Relaxed structures: Fm-3m ZrO2(111) on P63/mmc MoTe2(0001)

7 cells of ZrO2(111) on 7 of MoTe2(0001), with [1-32] along [5-4-10]; the film is strained by −1.3% and −1.3% in the plane and +1.6% along its normal. The learned potential PET-MAD placed the film on the substrate, for up to three pairs of terminations. DFT then relaxed up to 6 Å on each side of the interface, with the rest of the substrate held and the rest of the film rigid, and the same atoms of each slab alone.

The interface (28 Mo, 98 O, 56 Te and 49 Zr atoms), relaxed in r2SCAN+rVV10:
231
Lattice="-1.7729 9.2123 0 -7.0916 -6.1415 0 0 0 60.48" pbc="T T F"
Te -7.097 -2.047 6.585
Te -3.551 -2.047 6.585
Te -5.324 1.024 6.585
Te -1.778 1.024 6.585
Te -7.097 4.094 6.585
Te -3.551 4.094 6.585
Te -1.778 7.165 6.585
Mo -7.099 -4.094 8.374
Mo -5.326 -1.023 8.374
Mo -1.78 -1.023 8.374
Mo -7.099 2.048 8.374
Mo -3.553 2.048 8.374
Mo -5.326 5.119 8.374
Mo -1.78 5.119 8.374
Te -7.098 -2.047 10.168
Te -3.552 -2.047 10.168
Te -5.325 1.023 10.168
Te -1.779 1.023 10.168
Te -7.098 4.094 10.168
Te -3.552 4.094 10.168
Te -1.779 7.165 10.168
Te -7.092 -4.094 13.646
Te -5.319 -1.024 13.646
Te -1.773 -1.024 13.646
Te -7.092 2.047 13.646
Te -3.546 2.047 13.646
Te -5.319 5.118 13.646
Te -1.773 5.118 13.646
Mo -7.092 -2.047 15.441
Mo -3.546 -2.047 15.441
Mo -5.319 1.024 15.441
Mo -1.773 1.024 15.441
Mo -7.092 4.094 15.441
Mo -3.546 4.094 15.441
Mo -1.773 7.165 15.441
Te -7.092 -4.094 17.237
Te -5.319 -1.024 17.237
Te -1.773 -1.024 17.237
Te -7.092 2.047 17.237
Te -3.546 2.047 17.237
Te -5.319 5.118 17.237
Te -1.773 5.118 17.237
Te -7.092 -2.047 20.766
Te -3.546 -2.047 20.766
Te -5.319 1.024 20.766
Te -1.773 1.024 20.766
Te -7.092 4.094 20.766
Te -3.546 4.094 20.766
Te -1.773 7.165 20.766
Mo -7.092 -4.094 22.561
Mo -5.319 -1.024 22.561
Mo -1.773 -1.024 22.561
Mo -7.092 2.047 22.561
Mo -3.546 2.047 22.561
Mo -5.319 5.118 22.561
Mo -1.773 5.118 22.561
Te -7.092 -2.047 24.356
Te -3.546 -2.047 24.356
Te -5.319 1.024 24.356
Te -1.773 1.024 24.356
Te -7.092 4.094 24.356
Te -3.546 4.094 24.356
Te -1.773 7.165 24.356
Te -7.099 -4.093 27.801
Te -5.34 -1.018 27.805
Te -1.783 -1.028 27.807
Te -7.106 2.058 27.806
Te -3.551 2.054 27.809
Te -5.325 5.128 27.803
Te -1.782 5.127 27.807
Mo -7.112 -2.052 29.599
Mo -3.567 -2.041 29.598
Mo -5.337 1.032 29.592
Mo -1.771 1.015 29.593
Mo -7.096 4.107 29.597
Mo -3.553 4.111 29.6
Mo -1.781 7.168 29.607
Te -7.096 -4.103 31.396
Te -5.353 -1.011 31.383
Te -1.796 -1.029 31.39
Te -3.545 2.047 31.364
Te -7.094 2.074 31.39
Te -5.327 5.134 31.396
Te -1.778 5.119 31.4
O -7.689 -2.652 34.548
O -6.677 4.343 34.549
O -3.379 5.674 34.545
O -4.363 -1.351 34.557
O -1.093 -0.02 34.553
O -7.177 0.826 34.552
O -3.895 2.162 34.576
Zr -6.921 -4.569 35.338
Zr -5.399 5.968 35.349
Zr -6.423 -1.057 35.358
Zr -3.121 0.257 35.375
Zr -5.91 2.454 35.365
Zr -2.618 3.773 35.37
Zr -2.108 7.275 35.37
O -5.654 -2.957 36.104
O -2.35 -1.642 36.119
O -5.153 0.543 36.117
O -1.855 1.876 36.115
O -7.938 2.738 36.113
O -4.647 4.069 36.115
O -1.355 5.379 36.119
O -6.919 -4.567 37.522
O -6.421 -1.061 37.529
O -3.121 0.259 37.529
O -5.909 2.453 37.527
O -2.619 3.772 37.532
O -5.404 5.967 37.527
O -2.107 7.276 37.538
Zr -5.656 -2.959 38.282
Zr -2.364 -1.644 38.294
Zr -5.151 0.55 38.292
Zr -1.853 1.869 38.289
Zr -7.937 2.748 38.289
Zr -4.645 4.063 38.291
Zr -1.349 5.377 38.297
O -7.683 -2.668 39.045
O -4.39 -1.348 39.044
O -1.096 -0.03 39.044
O -7.172 0.844 39.046
O -3.884 2.16 39.043
O -6.669 4.354 39.044
O -3.379 5.67 39.047
O -5.656 -2.958 40.522
O -2.364 -1.642 40.522
O -5.149 0.552 40.522
O -1.857 1.868 40.522
O -7.936 2.745 40.522
O -4.643 4.061 40.522
O -1.35 5.377 40.522
Zr -7.682 -2.665 41.276
Zr -4.39 -1.349 41.276
Zr -1.097 -0.033 41.276
Zr -7.176 0.844 41.276
Zr -3.883 2.16 41.276
Zr -6.669 4.354 41.276
Zr -3.377 5.67 41.276
O -6.922 -4.566 42.03
O -6.416 -1.057 42.03
O -3.123 0.259 42.03
O -5.909 2.453 42.03
O -2.617 3.769 42.03
O -5.403 5.962 42.03
O -2.11 7.278 42.03
O -7.682 -2.665 43.501
O -4.39 -1.349 43.501
O -1.097 -0.033 43.501
O -7.176 0.844 43.501
O -3.883 2.16 43.501
O -6.669 4.354 43.501
O -3.377 5.67 43.501
Zr -6.922 -4.566 44.256
Zr -6.416 -1.057 44.256
Zr -3.123 0.259 44.256
Zr -5.909 2.453 44.256
Zr -2.617 3.769 44.256
Zr -5.403 5.962 44.256
Zr -2.11 7.278 44.256
O -5.656 -2.958 45.01
O -2.363 -1.642 45.01
O -5.149 0.552 45.01
O -1.857 1.868 45.01
O -7.935 2.745 45.01
O -4.643 4.061 45.01
O -1.35 5.377 45.01
O -6.922 -4.566 46.481
O -6.416 -1.057 46.481
O -3.123 0.259 46.481
O -5.909 2.453 46.481
O -2.617 3.769 46.481
O -5.403 5.962 46.481
O -2.11 7.278 46.481
Zr -5.656 -2.958 47.235
Zr -2.363 -1.641 47.235
Zr -5.149 0.552 47.235
Zr -1.857 1.868 47.235
Zr -7.935 2.745 47.235
Zr -4.643 4.061 47.235
Zr -1.35 5.377 47.235
O -7.682 -2.665 47.989
O -4.39 -1.349 47.989
O -1.097 -0.033 47.989
O -7.176 0.844 47.989
O -3.883 2.16 47.989
O -6.669 4.354 47.989
O -3.377 5.67 47.989
O -5.654 -2.957 49.457
O -2.361 -1.641 49.457
O -5.147 0.552 49.457
O -1.855 1.868 49.457
O -7.933 2.746 49.457
O -4.641 4.062 49.457
O -1.348 5.378 49.457
Zr -7.682 -2.669 50.208
Zr -4.389 -1.353 50.208
Zr -1.097 -0.037 50.208
Zr -7.175 0.841 50.208
Zr -3.883 2.157 50.208
Zr -6.669 4.35 50.208
Zr -3.376 5.666 50.208
O -6.92 -4.566 50.971
O -6.413 -1.056 50.971
O -3.121 0.26 50.971
O -5.907 2.453 50.971
O -2.614 3.769 50.971
O -5.4 5.963 50.971
O -2.108 7.279 50.971
O -7.679 -2.664 52.386
O -4.387 -1.348 52.386
O -1.094 -0.032 52.386
O -7.173 0.846 52.386
O -3.88 2.162 52.386
O -6.666 4.355 52.386
O -3.373 5.671 52.386
Zr -6.917 -4.57 53.146
Zr -6.41 -1.06 53.146
Zr -3.118 0.256 53.146
Zr -5.904 2.449 53.146
Zr -2.611 3.765 53.146
Zr -5.397 5.959 53.146
Zr -2.105 7.275 53.146
O -5.654 -2.955 53.967
O -2.362 -1.639 53.967
O -5.148 0.555 53.967
O -1.855 1.871 53.967
O -7.934 2.748 53.967
O -4.641 4.064 53.967
O -1.349 5.38 53.967

The strained slab of Fm-3m ZrO2(111) alone (98 O and 49 Zr atoms), relaxed in r2SCAN+rVV10:
147
Lattice="-1.7729 9.2123 0 -7.0916 -6.1415 0 0 0 33.6" pbc="T T F"
O -7.683 -2.665 7.089
O -4.391 -1.349 7.089
O -1.098 -0.033 7.089
O -7.176 0.845 7.089
O -3.884 2.161 7.089
O -6.67 4.354 7.089
O -3.377 5.67 7.089
Zr -6.924 -4.566 7.902
Zr -6.417 -1.057 7.902
Zr -3.125 0.259 7.902
Zr -5.911 2.453 7.902
Zr -2.618 3.769 7.902
Zr -5.404 5.962 7.902
Zr -2.112 7.278 7.902
O -5.657 -2.958 8.659
O -2.365 -1.641 8.659
O -5.151 0.552 8.659
O -1.858 1.868 8.659
O -7.936 2.745 8.659
O -4.644 4.061 8.659
O -1.351 5.378 8.659
O -6.924 -4.565 10.073
O -6.418 -1.056 10.073
O -3.125 0.26 10.073
O -5.911 2.454 10.073
O -2.619 3.77 10.073
O -5.405 5.963 10.073
O -2.112 7.279 10.073
Zr -5.658 -2.957 10.835
Zr -2.366 -1.641 10.835
Zr -5.152 0.552 10.835
Zr -1.859 1.868 10.835
Zr -7.938 2.746 10.835
Zr -4.645 4.062 10.835
Zr -1.353 5.378 10.835
O -7.684 -2.664 11.59
O -4.392 -1.348 11.59
O -1.099 -0.032 11.59
O -7.178 0.845 11.59
O -3.885 2.161 11.59
O -6.671 4.354 11.59
O -3.379 5.671 11.59
O -5.659 -2.956 13.066
O -2.367 -1.64 13.066
O -5.153 0.554 13.066
O -1.86 1.87 13.066
O -7.939 2.747 13.066
O -4.646 4.063 13.066
O -1.353 5.379 13.066
Zr -7.685 -2.663 13.82
Zr -4.393 -1.347 13.82
Zr -1.1 -0.031 13.82
Zr -7.179 0.846 13.82
Zr -3.886 2.162 13.82
Zr -6.672 4.356 13.82
Zr -3.38 5.672 13.82
O -6.925 -4.565 14.574
O -6.419 -1.055 14.574
O -3.126 0.261 14.574
O -5.912 2.454 14.574
O -2.62 3.77 14.574
O -5.406 5.964 14.574
O -2.113 7.28 14.574
O -7.685 -2.663 16.045
O -4.393 -1.347 16.045
O -1.1 -0.031 16.045
O -7.179 0.846 16.045
O -3.886 2.162 16.045
O -6.672 4.356 16.045
O -3.38 5.672 16.045
Zr -6.925 -4.564 16.799
Zr -6.419 -1.055 16.799
Zr -3.126 0.261 16.799
Zr -5.912 2.455 16.799
Zr -2.62 3.771 16.799
Zr -5.406 5.964 16.799
Zr -2.113 7.28 16.799
O -5.659 -2.956 17.553
O -2.366 -1.64 17.553
O -5.153 0.553 17.553
O -1.86 1.869 17.553
O -7.939 2.747 17.553
O -4.646 4.063 17.553
O -1.353 5.379 17.553
O -6.926 -4.564 19.024
O -6.419 -1.055 19.024
O -3.127 0.261 19.024
O -5.913 2.455 19.024
O -2.62 3.771 19.024
O -5.406 5.964 19.024
O -2.113 7.28 19.024
Zr -5.659 -2.956 19.779
Zr -2.366 -1.64 19.779
Zr -5.153 0.554 19.779
Zr -1.86 1.87 19.779
Zr -7.939 2.747 19.779
Zr -4.646 4.063 19.779
Zr -1.353 5.379 19.779
O -7.685 -2.664 20.533
O -4.393 -1.348 20.533
O -1.1 -0.031 20.533
O -7.179 0.846 20.533
O -3.886 2.162 20.533
O -6.672 4.355 20.533
O -3.38 5.671 20.533
O -5.657 -2.955 22.001
O -2.364 -1.639 22.001
O -5.15 0.554 22.001
O -1.858 1.87 22.001
O -7.936 2.747 22.001
O -4.644 4.063 22.001
O -1.351 5.38 22.001
Zr -7.685 -2.667 22.751
Zr -4.392 -1.351 22.751
Zr -1.1 -0.035 22.751
Zr -7.178 0.843 22.751
Zr -3.886 2.159 22.751
Zr -6.672 4.352 22.751
Zr -3.379 5.668 22.751
O -6.923 -4.564 23.514
O -6.416 -1.054 23.514
O -3.124 0.262 23.514
O -5.91 2.455 23.514
O -2.617 3.771 23.514
O -5.403 5.964 23.514
O -2.111 7.281 23.514
O -7.682 -2.662 24.93
O -4.39 -1.346 24.93
O -1.097 -0.03 24.93
O -7.176 0.847 24.93
O -3.883 2.163 24.93
O -6.669 4.357 24.93
O -3.377 5.673 24.93
Zr -6.92 -4.568 25.69
Zr -6.413 -1.059 25.69
Zr -3.121 0.257 25.69
Zr -5.907 2.451 25.69
Zr -2.614 3.767 25.69
Zr -5.4 5.96 25.69
Zr -2.108 7.276 25.69
O -5.657 -2.953 26.511
O -2.365 -1.637 26.511
O -5.151 0.556 26.511
O -1.858 1.873 26.511
O -7.937 2.75 26.511
O -4.644 4.066 26.511
O -1.352 5.382 26.511
